Relaxed structures: C2/m BaBiO3(001) on P63/mmc Sc2O2S(0001)

2 cells of BaBiO3(001) on 6 of Sc2O2S(0001), with [010] along [1-100]; the film is strained by −0.3% and −0.4% in the plane and +0.4% along its normal. The learned potential PET-MAD placed the film on the substrate, for up to three pairs of terminations. DFT then relaxed up to 6 Å on each side of the interface, with the rest of the substrate held and the rest of the film rigid, and the same atoms of each slab alone.

The interface (20 Ba, 20 Bi, 96 O, 18 S and 36 Sc atoms), relaxed in r2SCAN+rVV10:
190
Lattice="0 6.1096 0 -10.5821 0 0 0 0 57.6" pbc="T T F"
O -7.058 2.038 6.841
O -3.53 2.038 6.841
O -0.003 2.038 6.841
O -8.821 5.092 6.841
O -5.294 5.092 6.841
O -1.766 5.092 6.841
Sc -8.823 1.018 7.417
Sc -5.295 1.018 7.417
Sc -1.768 1.018 7.417
Sc -7.059 4.072 7.417
Sc -3.532 4.072 7.417
Sc -0.004 4.072 7.417
S -8.822 3.054 9.2
S -5.295 3.054 9.2
S -1.768 3.054 9.2
S -7.059 6.109 9.2
S -3.531 6.109 9.2
S -0.004 6.109 9.2
Sc -8.822 1.016 10.989
Sc -5.295 1.016 10.989
Sc -1.767 1.016 10.989
Sc -7.058 4.071 10.989
Sc -3.531 4.071 10.989
Sc -0.003 4.071 10.989
O -7.059 2.036 11.504
O -3.532 2.036 11.504
O -0.004 2.036 11.504
O -8.823 5.091 11.504
O -5.295 5.091 11.504
O -1.768 5.091 11.504
O -8.818 1.018 13.135
O -5.291 1.018 13.135
O -1.764 1.018 13.135
O -7.055 4.073 13.135
O -3.527 4.073 13.135
O 0 4.073 13.135
Sc -7.055 2.036 13.658
Sc -3.527 2.036 13.658
Sc 0 2.036 13.658
Sc -8.818 5.091 13.658
Sc -5.291 5.091 13.658
Sc -1.764 5.091 13.658
S -7.055 0 15.451
S -3.527 0 15.451
S 0 0 15.451
S -8.818 3.055 15.451
S -5.291 3.055 15.451
S -1.764 3.055 15.451
Sc -7.055 2.036 17.244
Sc -3.527 2.036 17.244
Sc 0 2.036 17.244
Sc -8.818 5.091 17.244
Sc -5.291 5.091 17.244
Sc -1.764 5.091 17.244
O -8.818 1.018 17.767
O -5.291 1.018 17.767
O -1.764 1.018 17.767
O -7.055 4.073 17.767
O -3.527 4.073 17.767
O 0 4.073 17.767
O -7.046 2.039 19.396
O -3.523 2.035 19.401
O -0.01 2.04 19.402
O -8.821 5.097 19.383
O -5.283 5.09 19.391
O -1.767 5.082 19.395
Sc -8.821 1.018 19.934
Sc -5.286 1.014 19.906
Sc -1.761 1.006 19.922
Sc -10.581 4.082 19.904
Sc -7.056 4.082 19.889
Sc -3.526 4.074 19.925
S -10.565 0.002 21.712
S -7.078 0.009 21.691
S -8.831 3.049 21.666
S -5.252 3.074 21.718
S -3.497 6.079 21.727
S -1.795 3.042 21.762
Sc -5.285 1.035 23.333
Sc -7.152 4.048 23.254
Sc -1.679 0.997 23.449
Sc -0.009 4.047 23.352
Sc -3.449 4.053 23.895
O -6.947 2.098 24.098
O -1.684 5.097 24.129
O -5.32 5.181 24.051
O -3.499 1.903 24.167
O -10.568 2.101 24.177
O -8.843 4.935 24.226
Sc -8.759 1.016 24.337
O -3.928 4.046 26.109
Bi -6.032 4.105 26.067
O -8.646 1.047 26.294
Ba -3.649 1.086 26.832
Ba -9.792 4.089 26.819
O -1.378 2.591 27.241
O -1.372 5.642 27.282
O -6.074 5.711 27.419
O -6.085 2.473 27.483
Bi -7.53 1.044 28.107
Bi -2.368 4.107 28.177
O -8.782 5.651 28.93
O -8.787 2.525 28.97
O -3.513 2.649 29.207
O -3.518 5.537 29.235
Ba -0.584 1.054 29.305
Ba -5.828 4.108 29.593
O -0.94 4.079 29.765
O -6.328 0.991 29.862
Bi -9.469 4.099 30.621
Bi -4.171 1.045 30.666
O -2.071 1.042 31.629
O -7.363 4.096 31.629
Ba -7.715 1.05 31.991
Ba -2.424 4.105 31.991
O -10.126 2.54 32.212
O -4.848 2.619 32.201
O -4.835 5.595 32.212
O -10.139 5.674 32.201
Bi -0.666 1.049 33.219
Bi -5.957 4.104 33.219
O -1.78 2.529 34.235
O -7.067 2.603 34.226
O -7.071 5.584 34.235
O -1.776 5.658 34.226
Ba -4.199 1.048 34.448
Ba -9.49 4.103 34.448
O -9.843 1.059 34.809
O -4.552 4.114 34.809
Bi -7.746 1.049 35.756
Bi -2.455 4.104 35.756
O -5.647 1.042 36.703
O -0.356 4.096 36.703
Ba -0.708 1.05 37.065
Ba -5.999 4.105 37.065
O -3.119 2.54 37.287
O -8.423 2.619 37.275
O -8.411 5.595 37.287
O -3.132 5.674 37.275
Bi -4.242 1.049 38.293
Bi -9.533 4.104 38.293
O -5.355 2.529 39.31
O -0.06 2.603 39.301
O -0.064 5.584 39.31
O -5.351 5.658 39.301
Ba -7.775 1.048 39.523
Ba -2.483 4.103 39.523
O -2.837 1.059 39.884
O -8.128 4.114 39.884
Bi -0.739 1.049 40.831
Bi -6.031 4.104 40.831
O -9.223 1.042 41.778
O -3.932 4.096 41.778
Ba -4.284 1.05 42.14
Ba -9.575 4.105 42.14
O -1.417 2.619 42.35
O -6.708 5.674 42.35
O -6.695 2.54 42.361
O -1.404 5.595 42.361
Bi -7.817 1.049 43.368
Bi -2.526 4.104 43.368
O -8.931 2.529 44.384
O -3.636 2.603 44.375
O -3.64 5.584 44.384
O -8.927 5.658 44.375
Ba -0.768 1.048 44.598
Ba -6.059 4.103 44.598
O -6.412 1.059 44.959
O -1.121 4.114 44.959
Bi -4.342 1.047 45.893
Bi -9.609 4.105 45.938
O -7.532 4.084 46.842
O -2.177 1.029 46.92
Ba -2.565 4.098 47.119
Ba -7.957 1.054 47.322
O -4.926 2.643 47.411
O -4.93 5.551 47.405
O -10.325 2.594 47.514
O -10.295 5.626 47.513
Bi -6.087 4.099 48.409
Bi -0.855 1.046 48.519
O -7.107 5.61 49.336
O -2.266 2.542 49.398
O -7.094 2.587 49.351
O -2.208 5.611 49.395
Ba -4.866 1.038 49.624
Ba -9.308 4.101 49.63
O -10.116 1.066 50.006
O -4.622 4.119 50.15
Bi -2.661 4.086 50.718

The strained slab of C2/m BaBiO3(001) alone (20 Ba, 20 Bi and 60 O atoms), relaxed in r2SCAN+rVV10:
100
Lattice="0 6.1096 0 -10.5821 0 0 0 0 38.4" pbc="T T F"
Bi -5.861 4.207 6.781
O -3.977 3.846 7.495
O -9.042 1.096 7.598
Ba -3.529 1.016 7.872
Ba -9.66 3.852 7.939
O -6.063 5.929 7.92
O -6.84 3.019 8.143
O -1.401 5.538 8.086
O -1.352 2.504 8.212
Bi -7.63 1.033 9
Bi -2.354 4.054 9.101
O -8.536 5.443 9.915
O -3.482 5.557 10.115
Ba -0.508 0.905 10.204
O -8.826 2.35 10.235
O -3.501 2.638 10.158
Ba -5.872 4.155 10.373
O -6.208 1.119 10.512
O -0.886 4.123 10.638
Bi -4.102 1.053 11.61
Bi -9.412 4.045 11.583
O -2.038 1.041 12.541
O -7.329 4.096 12.541
Ba -7.681 1.05 12.903
Ba -2.39 4.105 12.903
O -10.092 2.54 13.124
O -4.814 2.619 13.113
O -4.801 5.595 13.124
O -10.105 5.674 13.113
Bi -0.632 1.049 14.131
Bi -5.923 4.103 14.131
O -1.746 2.529 15.147
O -7.033 2.603 15.138
O -7.037 5.583 15.147
O -1.742 5.658 15.138
Ba -4.165 1.048 15.361
Ba -9.456 4.103 15.361
O -9.809 1.059 15.721
O -4.518 4.114 15.721
Bi -7.712 1.049 16.668
Bi -2.421 4.104 16.668
O -5.613 1.041 17.616
O -0.322 4.096 17.616
Ba -0.675 1.05 17.977
Ba -5.966 4.105 17.977
O -3.086 2.54 18.199
O -8.389 2.619 18.188
O -8.377 5.595 18.199
O -3.099 5.674 18.188
Bi -4.208 1.049 19.205
Bi -9.499 4.103 19.205
O -5.322 2.529 20.222
O -0.026 2.603 20.213
O -0.03 5.583 20.222
O -5.317 5.658 20.213
Ba -7.741 1.048 20.435
Ba -2.45 4.103 20.435
O -2.803 1.059 20.796
O -8.094 4.114 20.796
Bi -0.706 1.049 21.743
Bi -5.997 4.104 21.743
O -9.189 1.041 22.69
O -3.898 4.096 22.69
Ba -4.25 1.05 23.052
Ba -9.541 4.105 23.052
O -6.661 2.54 23.274
O -1.383 2.619 23.262
O -1.37 5.595 23.274
O -6.674 5.674 23.262
Bi -7.783 1.049 24.28
Bi -2.492 4.103 24.28
O -8.897 2.529 25.296
O -3.602 2.603 25.288
O -3.606 5.583 25.296
O -8.893 5.658 25.288
Ba -0.734 1.048 25.51
Ba -6.025 4.103 25.51
O -6.378 1.059 25.871
O -1.087 4.114 25.871
Bi -4.308 1.046 26.805
Bi -9.575 4.105 26.851
O -2.143 1.029 27.832
O -7.498 4.084 27.754
Ba -2.531 4.098 28.031
Ba -7.923 1.054 28.234
O -4.892 2.643 28.324
O -4.896 5.55 28.318
O -10.292 2.594 28.426
O -10.261 5.626 28.425
Bi -6.054 4.099 29.321
Bi -0.821 1.046 29.432
O -7.073 5.61 30.249
O -2.232 2.542 30.31
O -7.061 2.587 30.263
O -2.174 5.611 30.308
Ba -4.832 1.038 30.536
Ba -9.275 4.101 30.543
O -10.082 1.066 30.919
O -4.588 4.118 31.062
Bi -2.627 4.086 31.63
